Relaxed point defects in HgS (P3221)

Each is one defect in a periodic cell, named by the atoms that it adds and removes. Nearby atoms may have rearranged, and its site needn't be the most stable one. Unless it was free, the lattice is the bulk crystal's, which may come from another functional.

Au in place of one Hg atom (AuHg26S27, charge +1), relaxed in r2SCAN+rVV10:
54
Lattice="6.2414 -3.6035 -9.5335 0 7.207 -9.5335 6.2414 3.6035 9.5335" pbc="T T T"
Hg 5.744 4.528 -15.871
S 7.432 5.289 -14.33
S 5.203 1.776 -14.24
Au 7.868 3.596 -12.726
S 8.964 5.257 -11.283
S 5.217 5.441 -11.178
S 7.468 1.911 -11.09
Hg 5.774 2.693 -9.578
Hg 3.571 6.155 -9.59
Hg 7.715 -1.044 -9.505
Hg 7.548 6.131 -9.535
S 6.229 0.003 -7.951
S 4.233 3.641 -7.985
S 2.136 7.174 -7.979
S 8.375 3.661 -7.945
S 10.445 7.181 -7.949
S 6.256 7.284 -7.894
Hg 3.56 1.041 -6.356
Hg 7.723 1.014 -6.375
Hg 5.731 4.614 -6.395
Hg 1.278 4.67 -6.353
Hg 3.611 8.244 -6.379
Hg 9.812 4.643 -6.305
Hg 7.819 8.237 -6.348
S 3.19 -1.795 -4.76
S 9.31 1.803 -4.761
S 5.108 1.896 -4.729
S 7.247 5.428 -4.735
S 2.722 5.543 -4.616
Hg 9.436 -0.06 -3.242
Hg 5.309 0.1 -3.152
Hg 11.547 3.509 -3.205
Hg 7.44 3.614 -3.168
Hg 5.366 7.203 -3.171
Hg 9.571 7.207 -3.192
Hg 3.214 3.641 -3.14
S 11.373 1.729 -1.605
S 3.075 1.805 -1.581
S 7.266 1.813 -1.585
S 5.171 5.367 -1.637
S 9.422 5.422 -1.597
S 7.251 9.006 -1.611
Hg 5.649 2.582 0.003
Hg 9.8 2.562 -0.004
Hg 3.599 6.13 0.031
Hg 7.799 6.162 -0.008
Hg 5.718 9.785 0.039
S 6.229 7.164 1.494
S 4.16 3.61 1.574
S 8.345 3.63 1.564
Hg 5.648 4.601 3.18
S 5.168 1.829 4.827
S 7.251 5.407 4.772
Hg 7.419 3.608 6.35

Au in place of one Hg atom (AuHg26S27, charge +3), loosely relaxed in r2SCAN+rVV10:
54
Lattice="6.2414 -3.6035 -9.5335 0 7.207 -9.5335 6.2414 3.6035 9.5335" pbc="T T T"
Hg 5.564 4.508 -16.129
S 3.204 5.334 -14.244
S 7.017 4.112 -12.995
Hg 3.569 3.643 -12.558
S 9.456 5.221 -11.055
S 5.243 5.416 -10.979
Hg 7.586 5.839 -9.533
Hg 3.632 6.209 -9.381
Hg 5.111 2.052 -8.86
S 10.302 7.073 -8.138
S 6.327 0.061 -8.045
S 8.212 3.522 -7.919
S 2.036 7.242 -7.887
S 6.325 7.162 -7.891
S 4.058 3.908 -7.687
Hg 9.761 4.585 -6.421
Hg 7.747 1.11 -6.344
Hg 1.223 4.863 -6.337
Hg 7.871 8.147 -6.346
Hg 3.597 8.182 -6.334
Hg 3.521 0.862 -6.18
Hg 5.693 4.794 -6.179
S 7.095 -1.768 -4.98
S 1.059 1.783 -4.781
S 11.381 5.335 -4.833
S 5.196 1.759 -4.696
S 9.301 1.735 -4.622
S 3.011 5.298 -4.648
S 7.358 5.41 -4.532
Hg 11.48 3.435 -3.353
Hg 9.588 -0.197 -3.198
Hg 3.309 3.358 -3.231
Hg 6.152 7.347 -3.231
Hg 7.417 3.513 -3.07
Hg 5.369 0.026 -3.026
Au 2.883 6.892 -2.913
S 4.704 5.639 -1.87
S 3.121 1.65 -1.568
S 11.466 1.764 -1.625
S 7.375 8.968 -1.623
S 7.317 1.729 -1.495
S 9.646 5.438 -1.395
Hg 1.43 2.521 -0.147
Hg 5.633 9.57 -0.058
Hg 9.77 2.423 -0.031
Hg 5.717 2.526 0.075
Hg 7.929 6.188 0.118
Hg 3.75 6.003 0.347
S 4.188 3.622 1.544
S 6.233 7.174 1.461
S 8.384 3.542 1.608
Hg 5.697 4.468 3.23
S 5.157 1.884 4.741
Hg 7.536 3.599 6.346

Au in place of one Hg atom (AuHg26S27, charge +2, atomic moments summing to 0.7 μB), relaxed in r2SCAN+rVV10:
54
Lattice="6.2414 -3.6035 -9.5335 0 7.207 -9.5335 6.2414 3.6035 9.5335" pbc="T T T"
Hg 5.615 4.493 -15.984
S 7.133 5.304 -14.298
S 3.191 5.362 -14.232
S 6.933 3.928 -12.823
Hg 3.591 3.649 -12.579
S 9.488 5.341 -11.008
S 5.224 5.446 -10.935
Hg 7.665 6.008 -9.528
Hg 3.612 6.306 -9.401
Hg 5.193 2.042 -8.962
S 6.351 0.037 -8.059
S 10.361 7.148 -8.057
S 8.168 3.524 -7.925
S 6.317 7.194 -7.888
S 2.027 7.31 -7.899
S 4.104 3.863 -7.777
Hg 9.736 4.531 -6.41
Hg 1.345 4.673 -6.411
Hg 7.736 1.073 -6.331
Hg 3.563 8.197 -6.285
Hg 7.842 8.164 -6.313
Hg 3.548 0.9 -6.231
Hg 5.66 4.766 -6.192
S 11.372 5.316 -4.87
S 3.047 5.285 -4.762
S 5.241 1.724 -4.735
S 9.318 1.724 -4.653
S 7.315 5.447 -4.557
Hg 3.256 3.392 -3.305
Hg 11.491 3.481 -3.334
Hg 9.56 -0.152 -3.173
Hg 5.98 7.343 -3.157
Hg 5.376 -0.016 -3.06
Hg 7.406 3.563 -3.089
Au 2.878 6.775 -2.79
S 4.821 5.506 -1.77
S 3.132 1.69 -1.647
S 11.51 1.81 -1.618
S 7.351 8.971 -1.613
S 7.317 1.784 -1.508
S 9.632 5.422 -1.451
Hg 1.492 2.504 -0.134
Hg 9.801 2.418 -0.012
Hg 5.691 2.568 0.047
Hg 7.895 6.164 0.05
Hg 5.635 9.646 -0.043
Hg 3.613 6.032 0.264
S 6.222 7.159 1.425
S 4.151 3.61 1.541
S 8.391 3.569 1.584
Hg 5.668 4.482 3.195
S 5.175 1.878 4.748
S 7.285 5.358 4.727
Hg 7.518 3.576 6.327

Au in place of one Hg atom (AuHg71S72, charge -1), relaxed in r2SCAN+rVV10:
144
Lattice="6.2414 -10.8105 9.5335 -12.4828 0 9.5335 -8.3219 -14.414 0" pbc="T T T"
Hg -6.819 -11.813 0.011
Hg -4.746 -8.216 0.007
Hg -0.576 -0.999 0.022
S -10.367 -14.388 1.605
S -6.232 -14.408 1.597
S -4.144 -10.798 1.596
S -6.222 -7.199 1.592
S -4.153 -3.608 1.584
Hg -6.821 -17.006 3.19
Hg -8.873 -13.412 3.216
Hg -6.833 -9.833 3.208
Hg -2.665 -9.803 3.19
Hg -4.739 -6.2 3.178
Hg -0.578 -6.186 3.183
Hg -2.655 -2.648 3.188
Hg -4.835 -13.392 3.263
S -5.124 -16.275 4.703
S -9.367 -16.224 4.737
S -7.282 -12.662 4.828
S -11.446 -12.607 4.788
S -3.13 -12.627 4.766
S -9.366 -9.021 4.784
S -5.214 -9.033 4.776
S -1.054 -9.022 4.777
S -7.294 -5.415 4.762
S -3.122 -5.415 4.757
S 1.046 -5.419 4.762
S -5.228 -1.803 4.763
Hg -9.161 -10.857 6.327
Hg -7.147 -7.205 6.347
Hg -5.059 -3.588 6.35
Hg -9.168 -17.954 6.389
Hg -5.065 -17.995 6.357
Hg -15.463 -14.407 6.371
Hg -11.227 -14.406 6.36
Au -7.275 -14.407 6.359
Hg -3.034 -14.405 6.359
Hg -13.379 -10.816 6.371
Hg -5.056 -10.816 6.365
Hg -0.908 -10.809 6.366
Hg -11.304 -7.206 6.356
Hg -2.972 -7.186 6.361
Hg 1.178 -7.192 6.365
Hg -9.239 -3.598 6.355
S -9.356 -19.785 7.935
S -5.212 -19.782 7.943
S -1.049 -19.788 7.936
S -15.627 -16.202 7.949
S -11.458 -16.208 7.93
S -7.283 -16.155 7.886
S -3.132 -16.189 7.943
S 1.022 -16.197 7.944
S 3.11 -12.599 7.948
S -7.274 -8.988 7.943
S 1.042 -8.98 7.95
S -9.378 -5.391 7.938
S -5.193 -5.393 7.92
S -3.13 -23.404 7.95
S -13.539 -12.603 7.96
S -9.359 -12.595 7.976
S -1.023 -12.586 7.962
S -5.113 -12.541 8.014
S -11.45 -8.989 7.95
S -3.094 -8.97 7.952
Hg -4.839 -15.428 9.45
Hg -10.962 -19.006 9.527
Hg -6.83 -18.99 9.518
Hg -2.662 -19.024 9.534
Hg -13.056 -15.411 9.526
Hg -8.879 -15.414 9.499
Hg -0.598 -15.418 9.527
Hg 3.57 -15.425 9.532
Hg -15.15 -11.821 9.548
Hg -10.972 -11.76 9.525
Hg -6.814 -11.813 9.527
Hg -2.705 -11.829 9.507
Hg 1.499 -11.823 9.544
Hg -13.063 -8.208 9.538
Hg -8.896 -8.223 9.529
Hg -4.717 -8.22 9.542
Hg -0.57 -8.204 9.541
Hg -10.979 -4.607 9.54
Hg -6.801 -4.615 9.513
Hg -4.734 -22.637 9.556
Hg -17.215 -15.416 9.561
S -10.36 -21.606 11.135
S -6.21 -21.613 11.137
S -2.059 -21.59 11.111
S -12.454 -18.022 11.115
S -8.297 -18.033 11.146
S -4.142 -18.014 11.122
S -14.546 -14.419 11.117
S -10.371 -14.439 11.113
S -6.231 -14.41 11.12
S -2.071 -14.405 11.12
S -12.47 -10.796 11.132
S -8.295 -10.807 11.123
S -4.12 -10.784 11.149
S 0.036 -10.796 11.137
S -14.54 -7.199 11.129
S -10.372 -7.21 11.12
S -6.201 -7.211 11.123
S -12.462 -3.602 11.129
S -8.289 -3.628 11.098
Hg -6.797 -24.221 12.727
Hg -13.047 -20.605 12.708
Hg -8.878 -20.591 12.717
Hg -4.726 -20.608 12.72
Hg -15.195 -16.994 12.737
Hg -10.986 -16.988 12.702
Hg -6.811 -17.007 12.711
Hg -2.659 -17.002 12.7
Hg -13.069 -13.412 12.707
Hg -8.894 -13.422 12.695
Hg -4.725 -13.408 12.685
Hg -0.586 -13.399 12.701
Hg -10.986 -9.802 12.72
Hg -6.805 -9.81 12.708
Hg -2.635 -9.79 12.729
Hg -8.887 -6.198 12.702
S -9.358 -23.421 14.324
S -15.59 -19.85 14.29
S -11.44 -19.833 14.304
S -7.28 -19.828 14.326
S -13.514 -16.231 14.278
S -9.372 -16.23 14.304
S -5.209 -16.224 14.304
S -11.458 -12.63 14.293
S -7.299 -12.631 14.295
S -3.139 -12.625 14.298
S -9.372 -9.027 14.306
S -5.211 -9.027 14.313
Hg -15.469 -21.623 15.892
Hg -11.305 -21.617 15.897
Hg -13.393 -18.001 15.881
Hg -9.231 -18.016 15.892
Hg -11.332 -14.411 15.887
Hg -7.16 -14.412 15.889
Hg -9.237 -10.813 15.895
Hg -5.074 -10.816 15.899
S -11.455 -23.406 17.485
S -9.373 -19.801 17.485
S -7.295 -16.199 17.479
S -5.219 -12.6 17.489

Au in place of one Hg atom (AuHg71S72, atomic moments summing to 0.7 μB), relaxed in r2SCAN+rVV10:
144
Lattice="6.2414 -10.8105 9.5335 -12.4828 0 9.5335 -8.3219 -14.414 0" pbc="T T T"
S -10.376 -14.394 1.601
S -8.307 -10.812 1.59
S -6.23 -7.206 1.59
Hg -6.95 -16.936 3.209
Hg -8.867 -13.423 3.201
Hg -4.765 -13.37 3.183
Hg -6.829 -9.828 3.193
Hg -2.665 -9.796 3.177
Hg -4.754 -6.196 3.182
Hg -0.592 -6.186 3.181
Hg -2.701 -2.598 3.187
S -9.391 -16.226 4.755
S -7.229 -12.729 4.799
S -11.442 -12.616 4.764
S -3.129 -12.616 4.765
S -9.361 -9.039 4.77
S -5.22 -9.035 4.774
S -1.053 -9.019 4.766
S -7.306 -5.413 4.772
S -3.146 -5.416 4.775
S 1.02 -5.403 4.771
S -5.231 -1.813 4.763
S -5.439 -16.114 4.908
Au -7.023 -14.553 6.249
Hg -9.2 -10.834 6.347
Hg -9.207 -17.994 6.375
Hg -5.082 -18.008 6.386
Hg -15.477 -14.404 6.354
Hg -11.278 -14.405 6.351
Hg -3.01 -14.396 6.363
Hg -13.384 -10.805 6.352
Hg -5.084 -10.823 6.362
Hg -0.915 -10.806 6.357
Hg -11.312 -7.204 6.359
Hg -7.162 -7.202 6.358
Hg -3.001 -7.201 6.366
Hg 1.169 -7.197 6.359
Hg -9.241 -3.588 6.36
Hg -5.088 -3.591 6.367
S -3.144 -23.396 7.934
S -1.064 -19.8 7.942
S -15.624 -16.193 7.943
S -11.449 -16.197 7.934
S -7.248 -16.205 7.909
S -3.162 -16.209 7.922
S 1.003 -16.198 7.934
S -13.532 -12.593 7.939
S -9.331 -12.622 7.931
S -1.07 -12.594 7.945
S 3.098 -12.588 7.943
S -11.445 -8.992 7.945
S 1.015 -8.987 7.946
S -9.385 -19.793 7.953
S -5.221 -19.818 7.958
S -5.226 -12.607 7.953
S -7.296 -8.986 7.952
S -3.15 -8.983 7.959
S -9.372 -5.372 7.956
S -5.246 -5.365 7.974
Hg -4.751 -22.638 9.543
Hg -0.596 -22.634 9.531
Hg -11.007 -19.021 9.539
Hg -6.839 -19.02 9.537
Hg -2.671 -19.037 9.545
Hg 1.491 -19.025 9.536
Hg -17.24 -15.42 9.528
Hg -13.055 -15.412 9.526
Hg -8.86 -15.395 9.479
Hg -4.798 -15.446 9.505
Hg -0.606 -15.429 9.534
Hg 3.568 -15.423 9.532
Hg -15.144 -11.821 9.531
Hg -10.96 -11.837 9.513
Hg -6.839 -11.828 9.537
Hg -2.705 -11.826 9.523
Hg 1.488 -11.816 9.539
Hg 5.642 -11.807 9.533
Hg -13.063 -8.223 9.537
Hg -8.914 -8.217 9.54
Hg -4.77 -8.209 9.548
Hg -0.6 -8.213 9.538
Hg -10.995 -4.605 9.536
Hg -6.872 -4.599 9.566
S -10.393 -21.605 11.131
S -6.227 -21.617 11.128
S -12.474 -17.997 11.137
S -8.307 -18.004 11.131
S -4.15 -18.018 11.128
S -18.71 -14.421 11.13
S -14.541 -14.41 11.116
S -10.355 -14.419 11.091
S -6.232 -14.415 11.129
S -2.086 -14.413 11.118
S 2.079 -14.415 11.11
S -16.624 -10.811 11.121
S -12.446 -10.816 11.099
S -8.31 -10.802 11.126
S -4.158 -10.799 11.131
S 0.013 -10.801 11.128
S -14.542 -7.204 11.121
S -10.392 -7.196 11.123
S -6.245 -7.181 11.139
S -12.489 -3.602 11.109
S -16.676 -17.98 11.163
Hg -6.82 -24.204 12.711
Hg -13.078 -20.595 12.722
Hg -8.906 -20.588 12.709
Hg -4.742 -20.608 12.713
Hg -15.15 -16.984 12.698
Hg -10.977 -16.983 12.705
Hg -6.826 -16.99 12.713
Hg -2.675 -16.999 12.713
Hg -13.067 -13.392 12.703
Hg -8.902 -13.399 12.696
Hg -4.753 -13.395 12.709
Hg -0.605 -13.395 12.704
Hg -10.988 -9.799 12.702
Hg -6.839 -9.79 12.718
Hg -2.672 -9.788 12.713
Hg -8.941 -6.175 12.728
S -9.384 -23.422 14.304
S -15.672 -19.78 14.325
S -11.473 -19.816 14.313
S -7.293 -19.82 14.305
S -13.577 -16.21 14.31
S -9.379 -16.214 14.31
S -5.214 -16.223 14.311
S -11.454 -12.62 14.294
S -7.305 -12.618 14.301
S -3.149 -12.612 14.304
S -9.387 -9.011 14.299
S -5.236 -9.001 14.308
Hg -15.493 -21.592 15.893
Hg -11.32 -21.613 15.892
Hg -13.409 -18.004 15.894
Hg -9.231 -18.009 15.892
Hg -11.321 -14.403 15.889
Hg -7.155 -14.405 15.89
Hg -9.236 -10.802 15.886
Hg -5.087 -10.796 15.888
S -11.463 -23.406 17.477
S -9.377 -19.797 17.48
S -7.295 -16.193 17.48
S -5.23 -12.586 17.475
